Relaxed structures from a DFT study of Na on Al's site in YAl3N4 (Cm)

They can include metastable forms and reference structures, such as a clean host or a free molecule. Learned potentials proposed many of the starting structures, and made any amorphous part.

A periodic cell (Al53N72NaY18, charge +2, atomic moments summing to 1.4 μB), relaxed in r2SCAN:
144
Lattice="-6.4205 -3.2708 -10.0826 -5.9223 -11.4476 0.0128 -11.8446 6.5415 0.0256" pbc="T T T"
Y -12.421 -11.401 -10.052
Y -12.387 -4.878 -10.054
Y -18.264 0.066 -10.052
Y -12.343 -14.682 -10.048
Y -12.431 -8.153 -10.048
Y -12.316 -1.518 -10.023
Y -18.107 -9.48 -9.812
N -16.853 -7.543 -9.076
N -16.049 -6.539 -9.054
N -12.029 -6.52 -8.753
N -18.193 -4.765 -8.769
N -12.171 -13.036 -8.717
N -15.088 -10.121 -8.722
N -12.051 -9.767 -8.722
N -12.155 -3.227 -8.729
N -18.046 -1.545 -8.685
N -12.085 0.192 -8.736
N -18.064 1.671 -8.691
N -9.404 -8.176 -8.591
N -21.362 -8.143 -8.59
N -21.341 -4.897 -8.571
N -9.44 -4.895 -8.592
N -15.422 -3.281 -8.573
N -9.487 -1.684 -8.596
N -15.378 0.026 -8.575
Al -10.309 -6.539 -8.078
Al -10.499 -13.009 -7.962
Al -10.395 -9.786 -7.961
Al -16.56 -4.715 -7.959
Al -10.449 -3.271 -7.979
Al -16.357 -1.588 -7.951
Al -10.347 0.003 -8.015
Al -16.391 1.611 -7.946
Al -13.499 -9.915 -7.603
Na -15.599 -8.245 -7.556
Al -7.693 -4.882 -7.599
Al -19.624 -4.844 -7.616
Al -13.625 -3.252 -7.61
Al -19.517 -1.604 -7.565
Al -7.719 -1.642 -7.608
Al -13.606 0.059 -7.643
Al -19.886 -8.104 -7.431
Al -12.839 -6.548 -7.149
N -19.415 -6.514 -6.669
N -13.499 -1.575 -6.673
N -13.469 1.742 -6.706
N -13.444 -11.492 -6.572
N -13.458 -8.231 -6.563
N -7.604 -6.513 -6.605
N -13.449 -4.866 -6.575
N -7.563 -3.262 -6.627
N -19.441 -3.247 -6.6
N -10.975 -9.85 -6.067
N -11.175 -6.545 -6.137
N -16.973 -4.904 -6.12
N -10.99 -3.227 -6.087
N -5.039 -1.655 -6.096
N -16.94 -1.631 -6.084
N -11.013 0.046 -6.127
N -16.908 1.627 -6.075
N -16.961 -8.146 -5.752
Al -17.839 -3.256 -5.557
Al -5.96 -3.277 -5.596
Al -11.895 -1.581 -5.625
Al -11.865 -11.488 -5.538
Al -17.824 -6.556 -5.528
Al -11.892 -4.777 -5.471
Al -17.833 0.002 -5.549
Al -11.872 1.689 -5.545
Al -11.889 -8.311 -5.448
Y -9.187 -6.554 -5.077
Y -9.055 -9.825 -4.977
Y -15.029 -4.968 -5.03
Y -9.049 -3.263 -5.012
Y -14.996 -1.652 -5.029
Y -9.08 0.031 -5.044
Y -14.974 1.6 -5.003
Y -14.964 -8.173 -4.869
Y -20.894 -6.534 -4.947
N -9.036 -8.144 -3.686
N -9.027 -4.953 -3.699
N -14.944 -3.312 -3.699
N -8.99 -1.604 -3.694
N -14.958 -0.028 -3.659
N -14.939 3.239 -3.656
N -8.999 -11.461 -3.626
N -6.328 -6.555 -3.574
N -14.868 -6.51 -3.558
N -18.186 -3.282 -3.563
N -6.346 -3.284 -3.579
N -12.297 -1.622 -3.601
N -8.97 1.595 -3.605
N -12.238 -8.203 -3.494
N -18.207 -6.52 -3.495
N -12.247 -4.911 -3.538
N -6.296 -0.014 -3.541
N -12.286 1.602 -3.504
Al -7.298 -8.185 -2.968
Al -7.296 -4.949 -2.977
Al -13.242 -3.282 -2.958
Al -7.274 -1.622 -2.96
Al -7.289 -11.449 -2.899
Al -13.252 -0.015 -2.92
Al -7.266 1.595 -2.87
Al -13.225 3.253 -2.902
Al -13.16 -6.54 -2.827
Al -10.53 -1.583 -2.668
Al -10.511 -4.94 -2.591
Al -16.414 -3.286 -2.56
Al -4.583 -3.291 -2.566
Al -10.472 -8.186 -2.512
Al -16.418 -6.545 -2.538
Al -16.434 -0.019 -2.543
Al -4.56 -0.016 -2.541
Al -10.484 1.634 -2.549
N -10.459 -3.24 -1.753
N -10.362 -9.833 -1.553
N -16.279 -4.922 -1.552
N -4.485 -4.924 -1.562
N -16.333 -1.663 -1.555
N -4.448 -1.659 -1.564
N -10.385 -0.022 -1.569
N -10.316 3.274 -1.552
N -10.424 -6.549 -1.492
N -7.864 -8.227 -1.158
N -7.913 -4.913 -1.131
N -13.832 -3.277 -1.089
N -7.878 -1.65 -1.101
N -13.829 -0.026 -1.067
N -1.924 -0.019 -1.062
N -7.83 1.615 -1.014
N -13.784 3.245 -1.047
N -13.622 -6.509 -0.932
Al -8.804 -3.266 -0.893
Al -8.733 -9.837 -0.555
Al -8.718 -6.613 -0.556
Al -14.657 -4.92 -0.571
Al -2.852 -4.915 -0.571
Al -2.815 -1.644 -0.565
Al -8.757 -0.006 -0.561
Al -14.73 -1.632 -0.54
Al -8.68 3.295 -0.522
Y -11.912 -3.035 -0.125
Y -11.912 0.165 -0.01

A periodic cell (Al53N72NaY18, charge +4), relaxed in r2SCAN:
144
Lattice="-6.4205 -3.2708 -10.0826 -5.9223 -11.4476 0.0128 -11.8446 6.5415 0.0256" pbc="T T T"
Y -12.358 -1.533 -10.059
Y -18.241 -6.531 -10.044
Y -18.195 -9.582 -9.865
N -12.194 -13.082 -8.753
N -15.232 -10.008 -8.75
N -12.087 -6.547 -8.764
N -12.191 -3.232 -8.761
N -12.151 -9.78 -8.743
Na -14.937 -7.604 -8.741
N -18.165 -4.89 -8.725
N -18.1 -1.645 -8.732
N -12.178 0.159 -8.712
N -18.103 1.642 -8.744
N -21.308 -8.172 -8.591
N -9.474 -8.184 -8.648
N -21.38 -4.888 -8.604
N -9.491 -4.891 -8.638
N -15.457 -3.252 -8.583
N -9.534 -1.648 -8.63
N -15.436 0.015 -8.631
N -17.125 -7.791 -8.479
Al -10.339 -6.538 -8.098
Al -10.508 -13.038 -7.999
Al -10.475 -9.789 -8.001
Al -10.476 -3.257 -8.014
Al -16.407 -1.55 -7.99
Al -10.406 0.041 -8.027
Al -16.419 1.615 -7.986
Al -16.711 -4.401 -7.788
Al -7.74 -4.893 -7.654
Al -7.768 -1.642 -7.661
Al -13.637 -9.882 -7.65
Al -19.698 -4.86 -7.616
Al -13.647 -3.257 -7.628
Al -19.588 -1.63 -7.618
Al -13.712 0.013 -7.629
N -17.839 -8.137 -7.513
Al -19.845 -8.185 -7.346
Al -12.826 -6.521 -7.134
N -7.647 -3.268 -6.676
N -13.536 -1.618 -6.679
N -13.562 -11.472 -6.621
N -13.519 -8.187 -6.607
N -19.587 -6.464 -6.589
N -7.694 -6.538 -6.645
N -13.476 -4.86 -6.595
N -19.466 -3.253 -6.621
N -13.705 1.577 -6.548
N -17.36 -8.141 -6.19
N -5.157 -1.641 -6.164
N -11.039 -9.835 -6.12
N -11.185 -6.532 -6.14
N -11.01 -3.222 -6.109
N -16.977 -1.62 -6.12
N -11.051 0.053 -6.122
N -17.036 1.627 -6.15
N -17.03 -4.844 -6.032
Al -6.038 -3.269 -5.682
Al -11.948 -11.454 -5.629
Al -6.057 -6.547 -5.645
Al -11.935 -1.599 -5.647
Al -11.95 -8.304 -5.466
Al -18.023 -6.395 -5.496
Al -11.922 -4.757 -5.49
Al -17.909 -3.188 -5.499
Al -12.098 1.53 -5.518
Y -15.232 -8.199 -5.229
Y -9.122 -9.779 -5.028
Y -9.214 -6.475 -5.042
Y -15.024 -4.932 -5.02
Y -9.08 -3.267 -5.03
Y -15.024 -1.655 -5.042
Y -3.308 -1.587 -4.982
Y -9.122 -0.04 -5.017
Y -15.203 1.616 -4.936
N -14.92 -6.651 -3.76
N -9.009 1.699 -3.791
N -9.002 -11.393 -3.659
N -9.039 -8.1 -3.712
N -14.914 -3.294 -3.675
N -14.928 -0.051 -3.669
N -14.924 3.295 -3.671
N -6.306 -6.57 -3.617
N -18.179 -6.52 -3.553
N -12.286 -4.917 -3.567
N -9.009 -4.861 -3.585
N -6.321 -3.274 -3.61
N -8.977 -1.69 -3.603
N -12.288 -1.613 -3.619
N -6.313 0.039 -3.622
N -12.262 1.646 -3.561
N -12.219 -8.194 -3.528
N -18.189 -3.252 -3.547
Al -7.313 -8.173 -2.976
Al -7.201 -4.984 -3.013
Al -7.181 -1.557 -3.023
Al -7.313 1.662 -2.977
Al -7.308 -11.42 -2.926
Al -13.227 -6.602 -2.935
Al -13.22 -3.258 -2.924
Al -13.239 0.004 -2.944
Al -13.23 3.284 -2.941
Al -10.598 -1.571 -2.662
Al -16.38 -6.558 -2.596
Al -10.602 -4.967 -2.592
Al -16.401 -3.277 -2.569
Al -4.552 -3.258 -2.578
Al -16.392 -0.053 -2.554
Al -4.559 0.04 -2.565
Al -10.46 1.678 -2.616
Al -10.485 -8.172 -2.536
N -10.513 -3.247 -1.692
N -10.379 0.023 -1.651
N -10.372 -9.801 -1.565
N -16.235 -4.931 -1.609
N -4.43 -4.923 -1.647
Al -8.682 -3.253 -1.599
N -16.289 -1.668 -1.555
N -4.468 -1.621 -1.605
N -10.329 3.284 -1.601
N -10.437 -6.537 -1.511
N -7.868 -8.202 -1.164
N -7.846 -1.634 -1.172
N -7.847 -4.881 -1.131
N -13.793 -0.008 -1.086
N -1.934 0 -1.092
N -7.861 1.624 -1.111
N -13.785 3.276 -1.082
N -13.671 -6.534 -1.035
N -13.73 -3.268 -1.04
Al -8.754 -0.005 -0.657
Al -8.747 -9.816 -0.566
Al -8.735 -6.602 -0.597
Al -14.637 -4.919 -0.589
Al -2.826 -1.623 -0.592
Al -14.659 1.636 -0.586
Al -8.714 3.288 -0.577
Al -14.681 -1.635 -0.54
Y -5.984 -8.16 0.006
Y -17.76 -4.9 -0.002
Y -5.895 -4.902 -0.033
Y -5.971 -1.622 0.008
Y -11.878 0.034 -0.043
Y -11.85 3.28 -0.006

A periodic cell (Al53N72NaY18, charge -1, atomic moments summing to 0.7 μB), relaxed in r2SCAN:
144
Lattice="-6.4205 -3.2708 -10.0826 -5.9223 -11.4476 0.0128 -11.8446 6.5415 0.0256" pbc="T T T"
Y -12.397 -4.917 -10.069
Y -18.251 -3.271 -10.052
Y -18.216 -9.791 -10.009
Y -12.363 -8.179 -10.05
Y -18.207 -6.559 -9.996
N -15.25 -10.136 -8.764
N -15.238 -6.22 -8.762
N -12.212 -13.076 -8.727
N -12.151 -9.817 -8.721
N -12.148 -6.541 -8.719
N -18.099 -4.894 -8.684
N -12.206 -3.279 -8.731
N -18.119 -1.627 -8.712
N -12.196 -0.009 -8.709
N -18.132 1.63 -8.714
N -21.427 -8.171 -8.563
N -18.274 -8.179 -8.649
N -9.507 -8.185 -8.605
N -21.363 -4.912 -8.576
N -9.52 -4.925 -8.605
N -15.443 -3.19 -8.613
N -9.535 -1.712 -8.619
N -15.455 0.023 -8.607
Al -10.511 -13.072 -7.976
Al -10.471 -9.815 -7.987
Na -16.15 -8.178 -7.964
Al -10.469 -6.551 -7.983
Al -16.347 -4.859 -8.012
Al -10.499 -3.302 -7.994
Al -16.41 -1.606 -7.98
Al -10.447 -0.046 -8.032
Al -16.431 1.639 -7.964
Al -13.682 -9.879 -7.673
Al -13.673 -6.476 -7.665
Al -19.605 -4.898 -7.596
Al -7.765 -4.913 -7.63
Al -13.685 -3.259 -7.618
Al -7.774 -1.651 -7.635
Al -19.599 -1.634 -7.603
Al -13.694 0 -7.611
Al -19.686 -8.173 -7.538
N -13.611 -8.18 -6.687
N -13.555 -11.474 -6.621
N -19.547 -6.497 -6.57
N -7.642 -6.546 -6.64
N -13.547 -4.88 -6.607
N -19.471 -3.26 -6.616
N -7.643 -3.282 -6.647
N -13.56 -1.635 -6.625
N -13.643 1.601 -6.581
N -11.07 -9.812 -6.123
N -11.073 -6.546 -6.118
N -16.971 -4.907 -6.103
N -11.06 -3.276 -6.121
N -16.971 -1.625 -6.105
N -5.159 -1.638 -6.131
N -11.077 0.004 -6.124
N -17.012 1.632 -6.106
N -17.224 -8.178 -5.834
Al -11.958 -11.446 -5.606
Al -11.981 -8.179 -5.637
Al -6.036 -6.549 -5.61
Al -11.945 -4.905 -5.589
Al -17.857 -3.268 -5.597
Al -6.043 -3.272 -5.62
Al -11.945 -1.641 -5.607
Al -17.952 -6.475 -5.531
Al -12.045 1.573 -5.544
Y -15.127 -8.163 -5.076
Y -9.147 0.021 -5.053
Y -9.139 -9.829 -5.046
Y -9.147 -6.545 -5.036
Y -15.044 -4.904 -5.004
Y -9.138 -3.272 -5.037
Y -15.044 -1.645 -5.006
Y -3.266 -1.638 -5.003
Y -15.12 1.621 -4.967
N -8.996 -11.439 -3.664
N -8.99 -8.192 -3.715
N -14.908 -6.569 -3.681
N -8.983 -4.908 -3.694
N -8.999 -1.619 -3.719
N -9.002 1.675 -3.714
N -12.238 -8.172 -3.579
N -6.313 -6.551 -3.577
N -12.235 -4.912 -3.551
N -18.146 -3.287 -3.56
N -14.894 -3.274 -3.648
N -6.318 -3.265 -3.583
N -12.244 -1.64 -3.555
N -14.916 -0.025 -3.639
N -6.317 0.02 -3.595
N -14.919 3.266 -3.642
N -18.176 -6.521 -3.496
N -12.265 1.611 -3.509
Al -7.276 -8.205 -2.981
Al -7.282 -1.606 -2.988
Al -7.291 1.663 -2.969
Al -13.197 -6.551 -2.926
Al -19.137 -4.903 -2.9
Al -7.283 -4.909 -2.944
Al -13.187 -3.278 -2.902
Al -13.214 -0.02 -2.899
Al -13.216 3.268 -2.913
Al -10.467 -8.179 -2.588
Al -16.384 -6.537 -2.552
Al -10.454 -4.907 -2.566
Al -4.561 -3.271 -2.561
Al -10.466 -1.633 -2.582
Al -4.564 0.007 -2.578
Al -10.473 1.643 -2.577
Al -16.382 -3.278 -2.547
Al -16.402 -0.02 -2.535
N -10.357 -9.81 -1.589
N -10.338 -6.551 -1.603
N -16.239 -4.91 -1.562
N -4.438 -4.916 -1.586
N -10.338 -3.263 -1.598
N -4.444 -1.63 -1.583
N -10.348 0.009 -1.598
N -10.346 3.277 -1.587
N -16.273 -1.653 -1.545
N -7.834 -8.238 -1.163
N -7.834 -1.576 -1.169
N -7.847 -4.906 -1.093
N -1.922 -0.016 -1.078
N -7.847 1.659 -1.101
N -13.737 -6.542 -1.048
N -13.732 -3.267 -1.026
N -13.773 -0.009 -1.035
N -13.784 3.265 -1.048
Al -8.736 -9.83 -0.573
Al -8.709 -6.607 -0.586
Al -2.819 -4.914 -0.557
Al -8.706 -3.207 -0.585
Al -2.825 -1.639 -0.556
Al -8.727 0.024 -0.59
Al -8.727 3.287 -0.563
Al -14.623 -4.905 -0.518
Al -14.653 -1.648 -0.519
Y -5.97 -8.17 0.012
Y -17.75 -4.904 0.039
Y -5.931 1.634 0.01
Y -11.847 3.27 0.017

A periodic cell (Al53N72NaY18, charge +1, atomic moments summing to 0.7 μB), relaxed in r2SCAN:
144
Lattice="-6.4205 -3.2708 -10.0826 -5.9223 -11.4476 0.0128 -11.8446 6.5415 0.0256" pbc="T T T"
Y -12.367 -8.169 -10.059
Y -18.18 -9.653 -9.816
Y -18.149 -6.692 -9.783
N -15.263 -10.18 -8.766
N -15.248 -6.169 -8.764
N -12.229 -3.237 -8.755
N -12.22 -13.1 -8.744
N -12.191 -9.811 -8.727
N -12.177 -6.528 -8.722
N -18.128 -4.96 -8.678
N -18.154 -1.671 -8.732
N -12.227 0.062 -8.719
N -18.145 1.622 -8.733
N -21.38 -8.179 -8.568
N -9.537 -8.184 -8.618
N -21.396 -4.894 -8.583
N -9.541 -4.931 -8.627
N -15.469 -3.182 -8.626
N -9.55 -1.727 -8.634
N -15.487 0.003 -8.624
Na -15.752 -8.173 -8.088
Al -10.536 -13.051 -7.977
Al -10.514 -9.794 -7.99
Al -10.494 -6.549 -7.987
Al -16.343 -4.83 -8.005
Al -10.517 -3.307 -8.005
Al -16.45 -1.622 -7.987
Al -10.444 -0.078 -8.04
Al -16.46 1.604 -7.966
N -17.941 -8.176 -7.802
Al -13.681 -9.916 -7.647
Al -13.663 -6.429 -7.638
Al -19.683 -4.862 -7.614
Al -7.786 -4.924 -7.642
Al -13.7 -3.24 -7.631
Al -7.788 -1.681 -7.644
Al -19.634 -1.637 -7.619
Al -13.767 -0.032 -7.634
Al -19.852 -8.178 -7.39
N -13.709 -8.172 -6.65
N -13.589 -11.508 -6.622
N -7.679 -6.557 -6.64
N -19.643 -6.466 -6.583
N -13.572 -4.842 -6.593
N -19.5 -3.264 -6.615
N -7.674 -3.301 -6.649
N -13.574 -1.623 -6.629
N -13.739 1.564 -6.591
N -17.405 -8.179 -6.478
N -11.094 0.002 -6.155
N -11.128 -9.802 -6.127
N -11.12 -6.547 -6.117
N -16.977 -4.907 -6.119
N -11.068 -3.276 -6.125
N -16.986 -1.631 -6.109
N -5.188 -1.645 -6.143
N -17.043 1.621 -6.12
Al -11.993 -11.45 -5.61
Al -12.045 -8.169 -5.607
Al -6.07 -6.56 -5.616
Al -18.032 -6.4 -5.603
Al -11.963 -4.894 -5.577
Al -17.883 -3.257 -5.597
Al -6.073 -3.283 -5.633
Al -11.957 -1.656 -5.608
Al -12.123 1.501 -5.613
Y -15.35 -8.148 -5.161
Y -9.193 -9.785 -5.048
Y -9.192 -6.527 -5.028
Y -15.044 -4.9 -4.973
Y -9.151 -3.29 -5.019
Y -15.055 -1.67 -4.996
Y -3.336 -1.615 -4.972
Y -9.166 -0.002 -5.043
Y -15.194 1.597 -4.936
N -9.017 1.731 -3.798
N -9.004 -11.405 -3.677
N -9.014 -8.16 -3.691
N -14.889 -6.626 -3.717
N -9.023 -1.639 -3.696
N -14.931 3.266 -3.66
N -12.22 -8.17 -3.554
N -18.154 -6.551 -3.607
N -6.32 -6.553 -3.572
N -9.032 -4.912 -3.632
N -18.143 -3.284 -3.566
N -14.863 -3.28 -3.604
N -6.336 -3.276 -3.589
N -12.236 -1.64 -3.552
N -14.909 -0.047 -3.637
N -6.343 0.021 -3.61
N -12.242 1.647 -3.618
N -12.239 -4.914 -3.525
Al -7.29 -8.196 -2.979
Al -7.292 -1.611 -2.988
Al -7.311 1.689 -3.007
Al -13.224 3.265 -2.953
Al -13.178 -6.571 -2.912
Al -19.142 -4.888 -2.933
Al -7.306 -4.916 -2.927
Al -13.154 -3.279 -2.854
Al -13.202 -0.025 -2.917
Al -10.488 -8.173 -2.554
Al -16.365 -6.55 -2.58
Al -4.576 -3.278 -2.565
Al -10.489 -1.633 -2.562
Al -4.578 0.016 -2.584
Al -10.448 1.665 -2.604
Al -10.501 -4.908 -2.508
Al -16.382 -3.276 -2.548
Al -16.399 -0.035 -2.528
N -10.362 -9.821 -1.584
N -16.214 -4.929 -1.586
N -4.439 -4.923 -1.596
N -4.449 -1.631 -1.608
N -10.354 0.041 -1.63
N -10.334 3.29 -1.604
N -10.424 -6.559 -1.482
N -10.426 -3.243 -1.484
N -16.247 -1.67 -1.536
N -7.836 -8.244 -1.159
N -7.84 -1.568 -1.168
N -7.883 -4.905 -1.065
N -1.916 -0.031 -1.109
N -7.866 1.669 -1.137
N -13.772 3.259 -1.083
N -13.659 -6.531 -0.99
N -13.756 -0.008 -1.049
N -13.636 -3.288 -0.938
Al -8.739 -9.846 -0.58
Al -8.718 -6.634 -0.577
Al -2.816 -4.917 -0.571
Al -8.713 -3.176 -0.58
Al -2.826 -1.651 -0.582
Al -8.732 0.04 -0.61
Al -8.718 3.299 -0.565
Al -14.614 -4.909 -0.544
Al -14.629 -1.657 -0.509
Y -5.963 -8.177 0.007
Y -17.755 -4.918 0.007
Y -5.967 -1.629 0.004
Y -11.82 -0.054 0.009
Y -5.951 1.688 -0.02
Y -11.846 3.246 0.004

A periodic cell (Al53N72NaY18, charge +3, atomic moments summing to 0.7 μB), relaxed in r2SCAN:
144
Lattice="-6.4205 -3.2708 -10.0826 -5.9223 -11.4476 0.0128 -11.8446 6.5415 0.0256" pbc="T T T"
Y -12.39 -11.422 -10.063
Y -12.346 -1.529 -10.064
Y -18.148 -9.541 -9.812
N -15.194 -10.058 -8.751
N -12.078 -6.538 -8.76
N -12.187 -3.231 -8.76
N -12.181 -13.072 -8.741
N -12.136 -9.769 -8.73
Na -15.029 -7.682 -8.663
N -18.205 -4.772 -8.739
N -18.095 -1.59 -8.717
N -12.17 0.14 -8.708
N -18.089 1.666 -8.732
N -21.3 -8.172 -8.577
N -9.466 -8.18 -8.638
N -17.219 -7.659 -8.588
N -21.382 -4.884 -8.597
N -9.479 -4.892 -8.63
N -15.454 -3.253 -8.59
N -9.52 -1.664 -8.625
N -15.426 0.018 -8.624
Al -10.335 -6.536 -8.092
Al -10.462 -9.788 -7.989
Al -22.333 -6.504 -7.964
Al -10.472 -3.26 -8.012
Al -16.4 -1.541 -7.981
Al -10.403 0.03 -8.028
Al -16.398 1.63 -7.977
Al -16.717 -4.418 -7.811
Al -7.756 -1.642 -7.653
Al -13.627 -9.897 -7.647
N -17.86 -8.245 -7.598
Al -7.726 -4.884 -7.643
Al -19.696 -4.84 -7.611
Al -13.645 -3.258 -7.629
Al -19.58 -1.616 -7.605
Al -13.696 0.015 -7.623
Al -19.789 -8.175 -7.357
Al -12.832 -6.526 -7.137
N -7.639 -3.263 -6.663
N -13.536 -1.627 -6.674
N -13.539 -11.478 -6.613
N -13.521 -8.192 -6.604
N -7.689 -6.524 -6.634
N -19.588 -6.442 -6.59
N -13.474 -4.863 -6.593
N -19.472 -3.229 -6.603
N -13.717 1.567 -6.532
N -17.347 -8.173 -6.224
N -5.14 -1.643 -6.151
N -11.034 -9.831 -6.109
N -11.189 -6.536 -6.142
N -11.008 -3.23 -6.109
N -16.971 -1.617 -6.112
N -11.046 0.035 -6.124
N -17.03 1.629 -6.141
N -17.024 -4.841 -6.047
Al -6.028 -3.266 -5.671
Al -11.932 -11.458 -5.619
Al -6.05 -6.543 -5.638
Al -11.931 -1.604 -5.648
Al -11.953 -8.304 -5.46
Al -18 -6.43 -5.546
Al -11.921 -4.762 -5.484
Al -17.901 -3.194 -5.502
Al -12.077 1.541 -5.548
Y -15.25 -8.196 -5.235
Y -9.121 -9.792 -5.012
Y -9.216 -6.499 -5.045
Y -15.029 -4.939 -5.022
Y -9.078 -3.271 -5.029
Y -15.019 -1.656 -5.038
Y -3.282 -1.601 -4.976
Y -9.118 -0.03 -5.035
Y -15.197 1.612 -4.928
N -14.903 -6.651 -3.757
N -8.994 1.702 -3.796
N -9.021 -8.115 -3.704
N -14.9 -3.301 -3.675
N -14.922 -0.055 -3.662
N -14.91 3.285 -3.655
N -8.987 -11.409 -3.646
N -6.289 -6.577 -3.609
N -18.16 -6.53 -3.563
N -12.269 -4.924 -3.562
N -8.989 -4.887 -3.606
N -6.313 -3.278 -3.601
N -8.959 -1.668 -3.636
N -12.279 -1.618 -3.62
N -6.295 0.036 -3.613
N -12.245 1.64 -3.559
N -12.203 -8.197 -3.519
N -18.168 -3.263 -3.545
Al -7.293 -8.185 -2.974
Al -7.196 -4.993 -3.015
Al -7.181 -1.56 -3.029
Al -7.303 1.662 -2.976
Al -13.211 -6.602 -2.917
Al -19.129 -4.895 -2.903
Al -13.208 -3.267 -2.916
Al -13.227 0.001 -2.949
Al -13.21 3.276 -2.941
Al -10.571 -1.576 -2.68
Al -16.365 -6.562 -2.599
Al -10.574 -4.977 -2.59
Al -16.381 -3.282 -2.559
Al -4.543 -3.263 -2.571
Al -4.545 0.031 -2.557
Al -10.443 1.671 -2.622
Al -10.468 -8.175 -2.526
Al -16.381 -0.055 -2.543
N -10.474 -3.249 -1.738
N -10.359 0.01 -1.655
N -10.35 -9.809 -1.561
N -16.218 -4.94 -1.604
N -4.427 -4.924 -1.631
N -4.451 -1.629 -1.593
N -10.311 3.277 -1.601
N -10.415 -6.546 -1.505
Al -8.662 -3.265 -1.549
N -16.282 -1.672 -1.546
N -7.842 -8.217 -1.164
N -7.837 -1.636 -1.175
N -7.838 -4.897 -1.13
N -13.792 -0.01 -1.088
N -1.91 -0.011 -1.087
N -7.85 1.623 -1.111
N -13.767 3.268 -1.072
N -13.646 -6.533 -1.017
N -13.723 -3.275 -1.034
Al -8.742 -0.004 -0.653
Al -8.727 -9.825 -0.561
Al -8.721 -6.622 -0.587
Al -14.612 -4.921 -0.573
Al -2.809 -1.628 -0.586
Al -14.653 1.634 -0.578
Al -8.694 3.295 -0.568
Al -14.668 -1.642 -0.532
Y -11.872 0.113 -0.058
Y -17.74 -4.884 0.002
Y -5.901 -4.898 -0.017
Y -11.776 -3.155 0.012
Y -5.964 -1.616 0.008
Y -11.828 3.316 -0.003

A periodic cell (Al26N36NaY9, charge +4), relaxed in HSE06:
72
Lattice="0 -9.8123 0 9.1326 0 5.0285 -8.6343 -4.9061 5.0669" pbc="T T T"
Y 0.033 -6.447 0.057
N 0.122 -8.22 1.19
N 0.134 -1.528 1.216
N 0.195 -4.788 1.535
Al 1.823 -8.216 2.001
Al 1.877 -1.591 1.961
Al 1.987 -4.958 2.076
Al -1.387 -1.565 2.338
Al -1.319 -8.207 2.413
Al -1.45 -4.991 2.408
Al 4.353 -9.803 2.755
N -1.401 -3.278 3.31
N -1.273 -9.836 3.389
N 4.736 -4.87 3.382
N 4.561 -8.08 3.528
N -1.264 -6.586 3.463
Al 0.425 -3.403 3.462
N 4.538 -1.681 3.536
N 6.832 -9.766 3.819
N 1.246 -8.296 3.798
N 1.19 -1.724 3.759
N -4.573 -9.802 3.965
N 7.182 -6.494 4.009
N 1.363 -4.946 3.973
N -4.714 -3.286 3.961
N -4.426 -6.562 4.103
Al 0.348 -9.894 4.312
Al 0.435 -6.659 4.391
Al -5.447 -8.176 4.511
Al 6.305 -4.833 4.482
Al 6.16 -1.724 4.51
Al -5.465 -11.32 4.603
Al 6.148 -8.019 4.583
Al -5.463 -5.07 4.603
Y -2.747 -12.985 5.004
Y -2.679 -9.621 5.03
Y -8.597 -8.165 5.071
Y 3.012 -8.177 5.15
Y 3.322 -4.987 5.069
Y 2.974 -1.744 5.093
Y -2.502 -6.301 5.261
N -2.634 -11.379 6.346
N 0.409 -6.805 6.338
N 3.335 -9.888 6.361
N -2.503 -7.996 6.438
Na 0.592 -4.43 6.395
N 3.455 -3.341 6.394
N -5.814 -11.465 6.514
N 0.109 -9.876 6.536
N -5.801 -8.181 6.499
N 6.051 -8.198 6.508
N 3.472 -6.572 6.472
N -5.703 -4.908 6.539
N 6.035 -4.94 6.452
N 6.03 -1.624 6.453
N -1.631 -4.394 6.633
Al 5.043 -9.826 7.099
Al -0.742 -8.101 7.117
Al 5.202 -3.282 7.052
Al 5.137 -6.589 7.214
Al -1.14 -11.027 7.3
Al -4.109 -11.42 7.517
Al -4.064 -8.135 7.501
Al 1.965 -6.643 7.515
Al 1.922 -9.861 7.551
N -2.287 -4.81 7.597
Al 2.729 -3.296 8.027
N 2.066 -8.233 8.536
N 2.072 -11.464 8.591
N 2.084 -4.979 8.565
N -1.404 -8.132 9.017
Y 0.313 -4.877 9.848

A periodic cell (Al26N36NaY9, charge +3, net moment 1 μB), relaxed in HSE06:
72
Lattice="0 -9.8123 0 9.1326 0 5.0285 -8.6343 -4.9061 5.0669" pbc="T T T"
Y 0.025 -6.456 0.034
Y 0.034 -3.268 0.022
N 0.12 -8.222 1.182
N 0.147 -1.518 1.21
N 0.192 -4.822 1.522
Al 1.825 -8.225 1.997
Al 1.886 -1.581 1.966
Al 1.975 -4.963 2.075
Al -1.378 -1.565 2.324
Al -1.311 -8.213 2.412
Al -1.442 -5.007 2.422
Al 4.408 -9.785 2.743
N -1.382 -3.273 3.267
N -1.259 -9.848 3.39
N 4.711 -4.855 3.42
N 4.548 -8.055 3.532
N -1.27 -6.602 3.485
Al 0.429 -3.394 3.494
N 4.53 -1.676 3.546
N 6.829 -9.775 3.788
N 1.242 -8.296 3.794
N 1.197 -1.722 3.768
N -4.59 -9.801 3.956
N 7.172 -6.493 3.99
N 1.352 -4.947 3.976
N -4.709 -3.293 3.969
N -4.416 -6.574 4.126
Al 0.353 -9.896 4.329
Al 0.428 -6.668 4.398
Al -5.457 -8.174 4.519
Al 6.159 -8.052 4.545
Al 6.301 -4.841 4.486
Al 6.178 -1.701 4.481
Al -5.46 -11.326 4.609
Al -5.446 -5.071 4.616
Y -2.707 -12.91 4.996
Y -2.693 -9.549 5.003
Y 3.015 -8.178 5.147
Y 3.305 -4.996 5.095
Y 2.989 -1.75 5.096
Y -2.479 -6.228 5.335
N -2.695 -11.261 6.329
N 0.432 -6.845 6.343
N 3.333 -9.888 6.362
Na 0.527 -4.474 6.437
N 3.472 -3.345 6.404
N 6.037 -1.623 6.446
N -5.823 -11.464 6.519
N 0.113 -9.904 6.531
N -5.805 -8.184 6.509
N 6.061 -8.208 6.508
N -2.501 -7.984 6.471
N 3.481 -6.589 6.493
N 6.045 -4.955 6.463
N -5.697 -4.908 6.548
N -1.671 -4.276 6.515
Al 5.047 -9.831 7.089
Al -0.746 -8.117 7.133
Al 5.223 -3.289 7.053
Al 5.151 -6.603 7.231
Al -1.17 -11.051 7.27
Al -4.121 -11.395 7.527
Al -4.061 -8.132 7.522
Al 1.97 -6.664 7.525
N -2.309 -4.886 7.498
Al 1.921 -9.873 7.552
Al 2.737 -3.309 8.031
N 2.057 -8.25 8.548
N 2.08 -11.477 8.587
N 2.089 -4.991 8.565
N -1.399 -8.144 9.03
Y 0.296 -4.881 9.833
